Relaxed structures from a DFT study of these cases:
- the reaction Zr* + pyridine(g) → Zr(py)* (py = pyridine) at a top Zr atom (originally bonded to already come out onto the surface, 6.4 Å from its site, and has 6 F) on fluorinated monoclinic ZrO2(-111), with 18.0 F per nm²
- the reaction Zr(py)* + 4 F* → Zr vacancy + ZrF4(py)(g) (py = pyridine) at a top Zr atom (originally bonded to already come out onto the surface, 6.4 Å from its site, and has 6 F) on fluorinated monoclinic ZrO2(-111), with 18.0 F per nm²
- the reaction Zr* + 4 F* → Zr vacancy + ZrF4(g) at a top Zr atom (originally bonded to already come out onto the surface, 6.4 Å from its site, and has 6 F) on fluorinated monoclinic ZrO2(-111), with 18.0 F per nm²
- the reaction Zr* + 4 F* + pyridine(g) → Zr vacancy + ZrF4(py)(g) (py = pyridine) at a top Zr atom (originally bonded to already come out onto the surface, 6.4 Å from its site, and has 6 F) on fluorinated monoclinic ZrO2(-111), with 18.0 F per nm²
- a top Zr atom (originally bonded to already come out onto the surface, 6.4 Å from its site, and has 6 F) carrying 1 py (py = pyridine) on fluorinated monoclinic ZrO2(-111), with 18.0 F per nm²

They can include metastable forms and reference structures, such as a clean host or a free molecule. Learned potentials proposed many of the starting structures, and made any amorphous part.

A slab (C5F48H5NO48Zr36), relaxed in r2SCAN+rVV10 with the first 48 atoms held:
143
Lattice="11.9703 0 0 -4.9808 11.1149 0 0 0 30" pbc="T T F"
F 9.416 1.998 6.005
F 3.769 5.708 6.004
F -1.879 9.416 6
F 6.556 1.361 6.582
F 0.907 5.067 6.582
F 7.224 8.771 6.582
F 2.499 2.951 6.812
F 8.819 6.657 6.812
F 3.168 10.36 6.813
F -0.054 2.424 6.918
F 6.268 6.127 6.92
F 0.618 9.832 6.919
F 1.662 0.015 7.116
F 7.983 3.722 7.116
F 2.332 7.427 7.116
F 10.669 0.321 7.457
F 5.018 4.027 7.457
F -0.633 7.733 7.457
Zr 9.733 2.516 7.792
Zr 4.082 6.221 7.793
Zr -1.568 9.925 7.79
O 4.276 0.652 7.855
O -1.375 4.358 7.854
O 4.945 8.062 7.856
Zr 6.382 0.217 8.083
Zr 0.73 3.923 8.081
Zr 7.05 7.628 8.082
Zr 3.832 2.529 8.253
Zr -1.818 6.235 8.253
Zr 4.502 9.94 8.254
F 8.421 0.907 8.529
F 2.77 4.612 8.528
F -2.88 8.319 8.529
Zr 0.496 0.382 8.725
Zr 6.815 4.087 8.724
Zr 1.165 7.793 8.724
F 1.828 2.098 8.913
F 8.149 5.802 8.914
F 2.499 9.507 8.915
O 5.924 2.207 8.965
O 0.273 5.912 8.964
O 6.593 9.617 8.966
O -0.662 2.122 9.224
O 5.658 5.827 9.225
O 0.008 9.533 9.225
O 8.57 3.279 9.473
O 2.92 6.984 9.473
O -2.73 10.69 9.473
O 3.841 2.986 10.218
O -1.805 6.655 10.187
O 4.523 10.387 10.196
O 6.638 0.279 10.521
O 1.008 3.896 10.519
O 7.345 7.639 10.508
O 0.228 0.282 10.844
O 6.547 3.996 10.844
O 0.89 7.716 10.824
Zr -0.049 5.716 11.102
Zr 6.209 9.422 11.137
Zr 5.518 2.049 11.163
O 4.936 7.86 11.247
O 4.227 0.472 11.296
Zr -0.277 2.355 11.339
O -1.377 4.162 11.334
Zr 6.05 6.06 11.345
Zr 0.38 9.786 11.321
Zr 8.624 3.552 11.528
Zr -2.695 10.935 11.525
O 9.726 1.741 11.571
O 4.112 5.439 11.593
Zr 2.962 7.25 11.55
O -1.594 9.141 11.556
Zr 8.421 0.177 11.735
Zr -2.878 7.551 11.731
Zr 2.78 3.895 11.81
O 2.414 9.36 11.99
O 1.757 1.877 12.099
O 8.127 5.583 12.074
O 1.716 5.674 12.23
O 7.317 1.99 12.384
O -3.991 9.32 12.396
O -1.131 6.69 12.612
O 5.137 10.335 12.682
O 4.402 2.902 12.76
O 6.16 6.403 13.411
O 0.416 10.1 13.397
O -0.265 2.587 13.468
O 3.497 7.754 13.58
O -2.33 11.085 13.646
O 9.034 3.739 13.668
O 8.049 0.034 13.9
O -3.163 7.331 13.945
O 2.25 3.632 14.044
F 6.417 3.833 14.003
F 0.923 7.534 13.957
F 0.141 0.011 14.053
F -0.027 5.086 14.139
Zr 2.187 9.251 14.116
Zr 1.504 1.683 14.19
Zr 7.842 5.476 14.224
F 5.59 1.371 14.508
Zr -1.059 7.079 14.534
F 6.224 8.787 14.495
Zr 7.656 2.072 14.658
O 3.961 5.343 14.682
Zr -3.614 9.34 14.674
Zr 5.09 10.794 14.67
Zr 4.391 3.426 14.768
O 9.686 1.625 15.017
Zr 4.872 7.118 15.005
O -1.536 8.944 15.023
Zr -1.279 3.38 15.079
Zr -0.701 10.805 15.098
Zr 1.83 5.322 15.309
F 3.294 1.742 15.394
F -2.143 5.491 15.426
F 3.86 9.345 15.508
F 0.257 1.941 15.789
F 8.106 3.761 15.833
F 6.659 5.968 15.774
F 1.057 9.665 15.764
F 2.675 7.046 15.932
F -3.044 10.882 15.913
F 0.205 6.651 16.102
F 7.447 1.107 16.298
F 5.55 3.204 16.292
F 0.355 4.242 16.281
F 8.073 8.346 16.279
F 6.113 10.549 16.308
F 2.851 4.125 16.517
F 5.052 7.509 16.862
F 4.443 0.052 16.951
H 10.785 1.133 17.419
N 10.214 3.123 17.396
H 9.612 5.095 17.606
C 10.382 1.942 18.01
C 9.742 4.153 18.118
C 10.067 1.747 19.343
C 9.413 4.037 19.454
H 10.212 0.767 19.776
H 9.028 4.9 19.98
C 9.568 2.808 20.081
H 9.306 2.684 21.123

A slab (C5F48H5NO48Zr36), relaxed in r2SCAN+rVV10 with the first 48 atoms held:
143
Lattice="11.9703 0 0 -4.9808 11.1149 0 0 0 30" pbc="T T F"
F 9.416 1.998 6.005
F 3.769 5.708 6.004
F -1.879 9.416 6
F 6.556 1.361 6.582
F 0.907 5.067 6.582
F 7.224 8.771 6.582
F 2.499 2.951 6.812
F 8.819 6.657 6.812
F 3.168 10.36 6.813
F -0.054 2.424 6.918
F 6.268 6.127 6.92
F 0.618 9.832 6.919
F 1.662 0.015 7.116
F 7.983 3.722 7.116
F 2.332 7.427 7.116
F 10.669 0.321 7.457
F 5.018 4.027 7.457
F -0.633 7.733 7.457
Zr 9.733 2.516 7.792
Zr 4.082 6.221 7.793
Zr -1.568 9.925 7.79
O 4.276 0.652 7.855
O -1.375 4.358 7.854
O 4.945 8.062 7.856
Zr 6.382 0.217 8.083
Zr 0.73 3.923 8.081
Zr 7.05 7.628 8.082
Zr 3.832 2.529 8.253
Zr -1.818 6.235 8.253
Zr 4.502 9.94 8.254
F 8.421 0.907 8.529
F 2.77 4.612 8.528
F -2.88 8.319 8.529
Zr 0.496 0.382 8.725
Zr 6.815 4.087 8.724
Zr 1.165 7.793 8.724
F 1.828 2.098 8.913
F 8.149 5.802 8.914
F 2.499 9.507 8.915
O 5.924 2.207 8.965
O 0.273 5.912 8.964
O 6.593 9.617 8.966
O -0.662 2.122 9.224
O 5.658 5.827 9.225
O 0.008 9.533 9.225
O 8.57 3.279 9.473
O 2.92 6.984 9.473
O -2.73 10.69 9.473
O 3.841 2.986 10.218
O -1.805 6.654 10.187
O 4.523 10.387 10.196
O 6.638 0.278 10.52
O 1.008 3.896 10.519
O 7.345 7.639 10.508
O 0.228 0.281 10.844
O 6.548 3.997 10.843
O 0.89 7.716 10.824
Zr -0.049 5.716 11.102
Zr 6.21 9.421 11.137
Zr 5.518 2.049 11.163
O 4.936 7.86 11.247
O 4.227 0.472 11.296
Zr -0.277 2.355 11.338
O -1.377 4.162 11.335
Zr 6.05 6.06 11.346
Zr 0.38 9.786 11.321
Zr 8.624 3.553 11.528
Zr -2.695 10.935 11.526
O 9.726 1.741 11.572
O 4.112 5.439 11.593
Zr 2.963 7.25 11.55
O -1.594 9.142 11.556
Zr 8.421 0.177 11.734
Zr -2.879 7.552 11.732
Zr 2.78 3.895 11.81
O 2.415 9.36 11.989
O 1.756 1.877 12.099
O 8.127 5.583 12.075
O 1.716 5.674 12.23
O 7.316 1.99 12.383
O -3.991 9.32 12.396
O -1.13 6.692 12.611
O 5.137 10.335 12.683
O 4.4 2.9 12.76
O 6.159 6.404 13.411
O 0.416 10.1 13.397
O -0.265 2.586 13.467
O 3.497 7.755 13.58
O -2.33 11.087 13.648
O 9.032 3.737 13.669
O 8.05 0.035 13.899
O -3.163 7.331 13.946
O 2.25 3.631 14.043
F 6.414 3.834 14
F 0.924 7.534 13.958
F 0.142 0.009 14.054
F -0.027 5.086 14.136
Zr 2.188 9.253 14.116
Zr 1.504 1.683 14.191
Zr 7.84 5.476 14.225
F 5.59 1.373 14.509
Zr -1.059 7.079 14.534
F 6.224 8.786 14.498
Zr 7.657 2.074 14.656
O 3.959 5.343 14.679
Zr -3.615 9.338 14.679
Zr 5.09 10.796 14.67
Zr 4.39 3.425 14.768
O 9.686 1.627 15.018
Zr 4.87 7.118 15.007
O -1.536 8.944 15.022
Zr -1.276 3.381 15.076
Zr -0.701 10.805 15.097
Zr 1.831 5.323 15.307
F 3.293 1.741 15.396
F -2.142 5.49 15.422
F 3.859 9.347 15.507
F 0.256 1.94 15.789
F 8.096 3.767 15.831
F 6.652 5.968 15.773
F 1.057 9.665 15.763
F 2.679 7.046 15.934
F -3.044 10.877 15.916
F 0.206 6.65 16.101
F 7.449 1.111 16.297
F 5.545 3.207 16.294
F 0.356 4.242 16.278
F 8.077 8.336 16.281
F 6.111 10.551 16.309
F 2.85 4.126 16.516
F 4.446 0.053 16.95
F 5.051 7.514 16.862
H 10.712 1.128 17.416
N 10.21 3.136 17.391
H -2.283 5.13 17.602
C 10.326 1.948 18.003
C 9.767 4.181 18.11
C 9.977 1.759 19.329
C 9.405 4.071 19.438
H 10.078 0.774 19.762
H 9.042 4.947 19.96
C 9.501 2.835 20.061
H 9.209 2.714 21.096

A slab (C5F48H5NO48Zr36), relaxed in r2SCAN+rVV10 with the first 48 atoms held:
143
Lattice="11.9703 0 0 -4.9808 11.1149 0 0 0 30" pbc="T T F"
F 9.416 1.998 6.005
F 3.769 5.708 6.004
F -1.879 9.416 6
F 6.556 1.361 6.582
F 0.907 5.067 6.582
F 7.224 8.771 6.582
F 2.499 2.951 6.812
F 8.819 6.657 6.812
F 3.168 10.36 6.813
F -0.054 2.424 6.918
F 6.268 6.127 6.92
F 0.618 9.832 6.919
F 1.662 0.015 7.116
F 7.983 3.722 7.116
F 2.332 7.427 7.116
F 10.669 0.321 7.457
F 5.018 4.027 7.457
F -0.633 7.733 7.457
Zr 9.733 2.516 7.792
Zr 4.082 6.221 7.793
Zr -1.568 9.925 7.79
O 4.276 0.652 7.855
O -1.375 4.358 7.854
O 4.945 8.062 7.856
Zr 6.382 0.217 8.083
Zr 0.73 3.923 8.081
Zr 7.05 7.628 8.082
Zr 3.832 2.529 8.253
Zr -1.818 6.235 8.253
Zr 4.502 9.94 8.254
F 8.421 0.907 8.529
F 2.77 4.612 8.528
F -2.88 8.319 8.529
Zr 0.496 0.382 8.725
Zr 6.815 4.087 8.724
Zr 1.165 7.793 8.724
F 1.828 2.098 8.913
F 8.149 5.802 8.914
F 2.499 9.507 8.915
O 5.924 2.207 8.965
O 0.273 5.912 8.964
O 6.593 9.617 8.966
O -0.662 2.122 9.224
O 5.658 5.827 9.225
O 0.008 9.533 9.225
O 8.57 3.279 9.473
O 2.92 6.984 9.473
O -2.73 10.69 9.473
O 3.849 2.991 10.206
O -1.794 6.637 10.202
O 4.522 10.379 10.195
O 6.639 0.252 10.503
O 7.345 7.656 10.502
O 1.014 3.941 10.564
O 0.234 0.278 10.835
O 6.543 4.007 10.842
O 0.896 7.697 10.845
Zr -0.06 5.713 11.146
Zr 6.233 9.431 11.126
Zr 5.514 2.043 11.151
O 4.925 7.884 11.248
O 4.234 0.453 11.292
Zr 6.041 6.081 11.333
Zr 0.378 9.782 11.337
Zr -0.286 2.34 11.353
O -1.384 4.152 11.408
O 9.664 1.744 11.516
Zr 8.605 3.562 11.529
Zr 2.969 7.253 11.549
Zr -2.691 10.946 11.535
O 4.097 5.45 11.586
O -1.581 9.139 11.578
Zr 8.411 0.173 11.702
Zr -2.866 7.558 11.731
Zr 2.805 3.872 11.813
O 1.833 1.898 12.027
O 8.095 5.622 12.046
O 2.416 9.352 12.021
O 7.278 1.968 12.352
O 1.716 5.679 12.392
O -4.002 9.35 12.398
O 4.458 2.872 12.743
O -1.154 6.63 12.663
O 5.195 10.387 12.681
O -0.343 2.106 13.353
O 6.085 6.455 13.402
O 0.446 10.166 13.429
O 3.454 7.694 13.593
O 8.704 3.734 13.693
O -2.397 11.084 13.681
O 8.094 0.052 13.904
O -3.21 7.356 13.878
O 2.306 3.627 13.977
F 0.86 7.532 14.023
Zr 1.397 1.759 14.105
Zr 2.173 9.243 14.139
F 6.314 3.878 14.21
Zr 7.764 5.529 14.18
F -0.065 4.993 14.296
Zr 7.817 2.129 14.518
F -4.753 11.037 14.498
Zr -1.175 6.867 14.637
F 6.196 8.837 14.629
Zr 5.118 10.817 14.632
Zr -3.502 9.291 14.666
F 5.723 1.434 14.779
Zr 4.36 3.371 14.801
O 3.945 5.325 14.839
Zr 1.833 5.603 14.88
O -1.438 8.84 14.955
Zr 4.854 7.125 15.08
Zr -0.724 10.779 15.159
O 9.621 1.511 15.353
F 3.257 1.698 15.376
F 9.432 5.611 15.525
F 3.888 9.404 15.497
F 6.59 5.967 15.782
F 1.118 9.73 15.806
F 2.663 7.239 15.866
F 0.456 2.085 15.997
F 0.188 6.54 16.125
F -2.731 10.637 16.07
F 7.554 2.979 16.22
F 8.07 8.324 16.268
F 1.872 4.481 16.418
F 4.92 3.371 16.623
F 5.93 10.85 16.602
F 5.039 7.604 16.92
F 4.598 0.154 16.973
Zr 10.755 1.793 17.224
F 10.196 3.582 17.512
H 4.441 10.087 18.078
N 8.873 0.967 18.274
C 3.649 10.758 18.385
H 8.157 2.884 18.584
C 7.923 1.833 18.681
F -0.182 1.397 18.761
H 2.291 9.2 18.891
C 2.446 10.269 18.851
C 6.435 0.051 19.228
C 6.697 1.411 19.158
H 5.953 2.147 19.43
H 0.488 10.811 19.559

A slab (C5F48H5NO48Zr36), relaxed in r2SCAN+rVV10 with the first 48 atoms held:
143
Lattice="11.9703 0 0 -4.9808 11.1149 0 0 0 30" pbc="T T F"
F 9.416 1.998 6.005
F 3.769 5.708 6.004
F -1.879 9.416 6
F 6.556 1.361 6.582
F 0.907 5.067 6.582
F 7.224 8.771 6.582
F 2.499 2.951 6.812
F 8.819 6.657 6.812
F 3.168 10.36 6.813
F -0.054 2.424 6.918
F 6.268 6.127 6.92
F 0.618 9.832 6.919
F 1.662 0.015 7.116
F 7.983 3.722 7.116
F 2.332 7.427 7.116
F 10.669 0.321 7.457
F 5.018 4.027 7.457
F -0.633 7.733 7.457
Zr 9.733 2.516 7.792
Zr 4.082 6.221 7.793
Zr -1.568 9.925 7.79
O 4.276 0.652 7.855
O -1.375 4.358 7.854
O 4.945 8.062 7.856
Zr 6.382 0.217 8.083
Zr 0.73 3.923 8.081
Zr 7.05 7.628 8.082
Zr 3.832 2.529 8.253
Zr -1.818 6.235 8.253
Zr 4.502 9.94 8.254
F 8.421 0.907 8.529
F 2.77 4.612 8.528
F -2.88 8.319 8.529
Zr 0.496 0.382 8.725
Zr 6.815 4.087 8.724
Zr 1.165 7.793 8.724
F 1.828 2.098 8.913
F 8.149 5.802 8.914
F 2.499 9.507 8.915
O 5.924 2.207 8.965
O 0.273 5.912 8.964
O 6.593 9.617 8.966
O -0.662 2.122 9.224
O 5.658 5.827 9.225
O 0.008 9.533 9.225
O 8.57 3.279 9.473
O 2.92 6.984 9.473
O -2.73 10.69 9.473
O 3.839 2.95 10.224
O -1.798 6.653 10.205
O 4.53 10.391 10.188
O 6.649 0.263 10.542
O 7.327 7.66 10.519
O 1.032 3.941 10.567
O 0.228 0.296 10.847
O 6.545 4.005 10.842
O 0.894 7.678 10.838
Zr 5.53 2.05 11.188
Zr -0.085 5.726 11.158
Zr 6.202 9.44 11.153
O 4.25 0.451 11.35
O -1.396 4.179 11.31
Zr 6.037 6.082 11.33
O 4.9 7.868 11.262
Zr 0.384 9.774 11.299
Zr -0.259 2.378 11.36
Zr 8.618 3.56 11.522
Zr 2.966 7.226 11.522
O -1.604 9.145 11.507
Zr -2.701 10.948 11.53
O 9.745 1.756 11.562
O 4.077 5.434 11.573
Zr 8.453 0.185 11.727
Zr -2.853 7.577 11.743
Zr 2.826 3.827 11.848
O 8.096 5.625 12.027
O 2.44 9.308 11.977
O 1.785 1.872 12.113
O 7.359 2.007 12.39
O 1.678 5.641 12.445
O -4.005 9.361 12.388
O 4.479 2.902 12.747
O -1.12 6.682 12.708
O 5.096 10.289 12.693
O -0.18 2.771 13.415
O 6.131 6.514 13.388
O 0.347 9.852 13.372
O 3.275 7.489 13.642
O -2.38 11.067 13.647
O 8.96 3.85 13.657
O 3.006 11.091 13.816
O -3.225 7.418 13.924
F 0.031 0.139 14.018
O 2.417 3.621 14.049
F 6.489 3.867 14.031
Zr 7.806 5.584 14.125
Zr 2.158 9.21 14.058
Zr 1.487 1.756 14.228
F 5.665 1.18 14.298
F 0.867 7.448 14.38
F -0.16 5.122 14.536
F 6.187 8.869 14.544
O 9.791 1.666 14.606
Zr -3.671 9.484 14.636
Zr 7.683 1.992 14.651
O 4.167 5.296 14.69
Zr 2.115 5.636 14.661
Zr -1.226 7.126 14.728
Zr 5.001 10.822 14.727
Zr 4.574 3.365 14.909
Zr -0.68 10.792 15.037
Zr -1.407 3.452 15.054
Zr 4.921 7.151 15.127
O -1.653 9.041 15.053
F 3.409 1.651 15.257
F 3.855 9.212 15.413
F -2.412 5.547 15.483
F 1.137 9.827 15.722
F 1.646 0.039 15.835
F 0.31 2.366 15.794
F 6.634 5.874 15.761
F 6.201 2.634 16.043
F 8.559 3.348 15.983
F 2.934 6.992 16.027
F 8.124 0.67 16.122
F 1.515 4.874 16.303
F 8.034 8.492 16.254
F 5.963 10.772 16.388
F -0.453 7.005 16.494
F 3.898 3.638 16.673
F 5.299 7.637 16.913
F -0.68 11.053 16.911
H 9.819 1.657 17.383
N -1.262 3.537 17.395
H -0.358 5.384 17.628
C 10.274 2.418 18.003
C -0.704 4.501 18.142
C 10.39 2.222 19.364
C -0.568 4.378 19.515
H 10.03 1.299 19.796
C -1.006 3.221 20.138
H -0.116 5.187 20.071
H -0.903 3.097 21.209

A slab (C5F48H5NO48Zr36), relaxed in r2SCAN+rVV10 with the first 48 atoms held:
143
Lattice="11.9703 0 0 -4.9808 11.1149 0 0 0 30" pbc="T T F"
F 9.416 1.998 6.005
F 3.769 5.708 6.004
F -1.879 9.416 6
F 6.556 1.361 6.582
F 0.907 5.067 6.582
F 7.224 8.771 6.582
F 2.499 2.951 6.812
F 8.819 6.657 6.812
F 3.168 10.36 6.813
F -0.054 2.424 6.918
F 6.268 6.127 6.92
F 0.618 9.832 6.919
F 1.662 0.015 7.116
F 7.983 3.722 7.116
F 2.332 7.427 7.116
F 10.669 0.321 7.457
F 5.018 4.027 7.457
F -0.633 7.733 7.457
Zr 9.733 2.516 7.792
Zr 4.082 6.221 7.793
Zr -1.568 9.925 7.79
O 4.276 0.652 7.855
O -1.375 4.358 7.854
O 4.945 8.062 7.856
Zr 6.382 0.217 8.083
Zr 0.73 3.923 8.081
Zr 7.05 7.628 8.082
Zr 3.832 2.529 8.253
Zr -1.818 6.235 8.253
Zr 4.502 9.94 8.254
F 8.421 0.907 8.529
F 2.77 4.612 8.528
F -2.88 8.319 8.529
Zr 0.496 0.382 8.725
Zr 6.815 4.087 8.724
Zr 1.165 7.793 8.724
F 1.828 2.098 8.913
F 8.149 5.802 8.914
F 2.499 9.507 8.915
O 5.924 2.207 8.965
O 0.273 5.912 8.964
O 6.593 9.617 8.966
O -0.662 2.122 9.224
O 5.658 5.827 9.225
O 0.008 9.533 9.225
O 8.57 3.279 9.473
O 2.92 6.984 9.473
O -2.73 10.69 9.473
O 3.834 2.949 10.209
O -1.802 6.645 10.22
O 4.538 10.423 10.181
O 6.66 0.237 10.528
O 1.016 3.942 10.561
O 7.341 7.637 10.553
O 0.233 0.309 10.828
O 6.555 4.018 10.82
O 0.897 7.694 10.846
Zr 6.22 9.438 11.147
Zr 5.538 2.038 11.154
Zr -0.103 5.729 11.167
O 4.905 7.872 11.22
O 4.252 0.455 11.317
Zr -0.25 2.353 11.306
O -1.4 4.157 11.331
Zr 6.031 6.078 11.344
Zr 0.394 9.778 11.337
Zr 8.617 3.551 11.484
Zr 2.971 7.26 11.507
O 9.768 1.751 11.639
O 4.06 5.45 11.583
O -1.571 9.14 11.575
Zr -2.689 10.968 11.557
Zr 8.446 0.163 11.745
Zr 2.828 3.826 11.838
Zr -2.857 7.582 11.79
O 2.467 9.323 12.028
O 1.774 1.888 12.135
O 8.097 5.58 12.096
O 7.35 2.008 12.312
O -3.972 9.398 12.348
O 1.663 5.676 12.42
O 4.547 2.951 12.692
O 5.093 10.239 12.655
O -1.135 6.611 12.758
F -0.154 2.817 13.348
O 6.044 6.491 13.39
O 0.47 10.049 13.401
O 3.257 7.454 13.625
O 2.715 0.008 13.687
F 8.845 3.738 13.673
O 8.083 0.044 13.927
O -3.239 7.478 13.911
O 0.114 0.222 14.035
O 2.473 3.725 13.986
Zr 2.192 9.244 14.143
Zr 7.665 5.565 14.176
Zr 1.445 1.712 14.306
F 0.777 7.55 14.363
Zr 2.156 5.752 14.536
Zr 7.561 2.045 14.612
O 6.571 3.88 14.569
F 6.28 8.879 14.587
Zr -3.581 9.549 14.638
Zr 5.234 10.926 14.632
O 5.654 1.429 14.703
Zr -1.3 7.057 14.748
F 9.753 1.76 14.75
Zr 4.576 3.367 14.827
F 0.071 5.183 14.805
O 4.137 5.388 14.972
O -1.518 9.01 15.031
Zr -0.595 10.936 15.09
Zr 4.897 7.247 15.225
F 4 9.287 15.322
F 3.265 1.792 15.41
F 9.367 5.567 15.411
F 0.527 2.735 15.809
F 6.73 6.343 15.815
F 1.225 9.91 15.794
F 1.696 0.09 15.904
F 2.691 7.278 15.918
F -3.838 8.671 16.323
F 7.807 1.736 16.47
F 1.9 4.908 16.47
F 5.797 10.808 16.465
F 4.803 3.354 16.737
F -0.602 6.531 16.655
F -0.734 10.994 16.986
F 10.218 3.652 17.099
Zr -0.032 4.451 17.134
F 5.008 7.593 17.076
H 11.125 1.571 18.166
N 0.871 2.715 18.338
C 0.196 1.559 18.461
H 2.684 3.699 18.543
C 2.175 2.75 18.663
F 0.105 5.261 18.833
C 0.806 0.398 18.898
H -4.75 10.599 18.945
C 2.852 1.625 19.09
C 2.159 0.427 19.201
H 3.912 1.688 19.291
H -2.305 10.638 19.495

A slab (C5F48H5NO48Zr36), relaxed in r2SCAN+rVV10 with the first 48 atoms held:
143
Lattice="11.9703 0 0 -4.9808 11.1149 0 0 0 30" pbc="T T F"
F 9.416 1.998 6.005
F 3.769 5.708 6.004
F -1.879 9.416 6
F 6.556 1.361 6.582
F 0.907 5.067 6.582
F 7.224 8.771 6.582
F 2.499 2.951 6.812
F 8.819 6.657 6.812
F 3.168 10.36 6.813
F -0.054 2.424 6.918
F 6.268 6.127 6.92
F 0.618 9.832 6.919
F 1.662 0.015 7.116
F 7.983 3.722 7.116
F 2.332 7.427 7.116
F 10.669 0.321 7.457
F 5.018 4.027 7.457
F -0.633 7.733 7.457
Zr 9.733 2.516 7.792
Zr 4.082 6.221 7.793
Zr -1.568 9.925 7.79
O 4.276 0.652 7.855
O -1.375 4.358 7.854
O 4.945 8.062 7.856
Zr 6.382 0.217 8.083
Zr 0.73 3.923 8.081
Zr 7.05 7.628 8.082
Zr 3.832 2.529 8.253
Zr -1.818 6.235 8.253
Zr 4.502 9.94 8.254
F 8.421 0.907 8.529
F 2.77 4.612 8.528
F -2.88 8.319 8.529
Zr 0.496 0.382 8.725
Zr 6.815 4.087 8.724
Zr 1.165 7.793 8.724
F 1.828 2.098 8.913
F 8.149 5.802 8.914
F 2.499 9.507 8.915
O 5.924 2.207 8.965
O 0.273 5.912 8.964
O 6.593 9.617 8.966
O -0.662 2.122 9.224
O 5.658 5.827 9.225
O 0.008 9.533 9.225
O 8.57 3.279 9.473
O 2.92 6.984 9.473
O -2.73 10.69 9.473
O 3.84 2.948 10.208
O -1.815 6.638 10.209
O 4.528 10.404 10.199
O 6.672 0.239 10.538
O 1.001 3.94 10.541
O 7.339 7.631 10.56
O 0.226 0.303 10.831
O 6.551 4.005 10.819
O 0.899 7.705 10.847
Zr 5.553 2.017 11.131
Zr -0.118 5.745 11.166
Zr 6.223 9.435 11.159
O 4.253 0.465 11.302
Zr -0.265 2.357 11.291
Zr 6.036 6.074 11.348
O 4.912 7.872 11.26
O -1.398 4.143 11.367
Zr 0.397 9.781 11.361
Zr 8.611 3.541 11.488
Zr 2.969 7.257 11.515
Zr -2.686 10.954 11.54
O 9.753 1.749 11.622
O 4.065 5.439 11.564
O -1.57 9.143 11.565
Zr 8.46 0.149 11.785
Zr 2.795 3.851 11.798
Zr -2.846 7.572 11.803
O 2.481 9.316 12.049
O 1.754 1.903 12.086
O 8.09 5.557 12.104
O 7.339 1.999 12.336
O 1.671 5.668 12.379
O -3.976 9.393 12.368
O 4.548 2.968 12.694
O -1.166 6.604 12.702
O 5.158 10.3 12.694
F -0.199 2.655 13.411
O 6.036 6.44 13.404
O 0.494 10.122 13.403
O 2.68 0.036 13.628
O 3.271 7.424 13.626
F 8.816 3.706 13.697
O 2.44 3.707 13.941
O -3.256 7.424 13.918
O 8.093 0.024 13.978
Zr 1.489 1.673 14.229
Zr 7.684 5.556 14.195
F 0.778 7.563 14.162
Zr 2.171 9.212 14.163
O 0.182 0.146 14.36
Zr 2.072 5.736 14.55
Zr 7.55 2.021 14.633
O 6.545 3.872 14.649
F 0.06 5.241 14.624
F 6.26 8.842 14.645
O 5.653 1.44 14.742
Zr 4.578 3.34 14.69
Zr -3.54 9.468 14.659
Zr 5.229 10.873 14.733
F 9.738 1.717 14.847
Zr -1.26 6.983 14.782
O -1.484 8.981 14.888
O 4.103 5.332 14.98
Zr 4.87 7.186 15.196
Zr -0.64 10.876 15.178
F 3.316 1.75 15.29
F 3.976 9.234 15.344
F 9.37 5.522 15.47
F 6.716 6.309 15.825
F 1.164 9.803 15.812
F 2.582 7.272 15.881
F -2.781 10.897 15.987
F 1.055 2.433 16.088
F -3.812 8.549 16.32
F 7.753 1.951 16.533
F 1.826 4.881 16.453
F -0.455 6.98 16.535
F 5.593 10.816 16.619
F 4.053 3.413 16.83
F 4.54 0.16 17.026
F 4.902 7.44 17.068
Zr 2.197 3.29 17.783
H -0.296 1.462 18.265
C -0.786 2.419 18.396
N 0 3.513 18.355
H 0.115 5.579 18.447
F 2.252 1.549 18.507
C -0.554 4.729 18.496
H 9.223 1.61 18.588
C 9.82 2.51 18.576
C 9.243 3.768 18.702
C -1.916 4.894 18.666
H 8.171 3.866 18.82
H -2.324 5.893 18.751
F 2.607 4.405 19.248
